Relaxed crystal structures

Tm3Pt5 (Cmcm), relaxed in r2SCAN:
{"group": "Cmcm", "cell": {"a": 9.015, "b": 7.042, "c": 9.49}, "sites": [["Tm", "4c", 0, 0.1143, 0.25], ["Tm", "8e", 0.2962, 0, 0], ["Pt", "4c", 0, 0.5174, 0.25], ["Pt", "8f", 0, 0.1857, 0.5468], ["Pt", "8g", 0.228, 0.7806, 0.25]]}

TmPt (Pnma), relaxed in r2SCAN:
{"group": "Pnma", "cell": {"a": 6.876, "b": 4.455, "c": 5.467}, "sites": [["Tm", "4c", 0.1825, 0.25, 0.1423], ["Pt", "4c", 0.0431, 0.25, 0.6572]]}

Tm5Pt3 (P63/mcm), relaxed in r2SCAN:
{"group": "P6_3/mcm", "cell": {"a": 8.297, "c": 6.043}, "sites": [["Tm", "4d", "1/3", "2/3", 0], ["Tm", "6g", 0.2473, 0, 0.25], ["Pt", "6g", 0.6053, 0, 0.25]]}

TmPt2 (Fd-3m), relaxed in r2SCAN:
{"group": "Fd-3m", "origin": 2, "cell": {"a": 7.586}, "sites": [["Tm", "8a", 0.125, 0.125, 0.125], ["Pt", "16d", 0.5, 0.5, 0.5]]}

Tm4Pt3 (R-3), relaxed in r2SCAN:
{"group": "R-3", "cell": {"a": 11.879, "c": 7.587}, "sites": [["Tm", "3a", 0, 0, 0], ["Tm", "3b", 0, 0, 0.5], ["Tm", "18f", 0.0293, 0.4502, 0.3], ["Pt", "18f", 0.0408, 0.2123, 0.2594]]}

Tm5Pt4 (Pnma), relaxed in r2SCAN:
{"group": "Pnma", "cell": {"a": 7.362, "b": 14.364, "c": 7.431}, "sites": [["Tm", "4c", 0.3123, 0.25, 0.0102], ["Tm", "8d", -0.003, 0.0924, 0.1805], ["Tm", "8d", 0.3488, 0.8773, 0.1663], ["Pt", "4c", 0.9475, 0.25, 0.8882], ["Pt", "4c", 0.1741, 0.25, 0.3561], ["Pt", "8d", 0.1883, 0.9595, 0.4656]]}

TmPt5 (Cmmm), relaxed in r2SCAN:
{"group": "Cmmm", "cell": {"a": 4.005, "b": 12.227, "c": 3.996}, "sites": [["Tm", "2a", 0, 0, 0], ["Pt", "2c", 0.5, 0, 0.5], ["Pt", "4i", 0, 0.3358, 0], ["Pt", "4j", 0, 0.1716, 0.5]]}
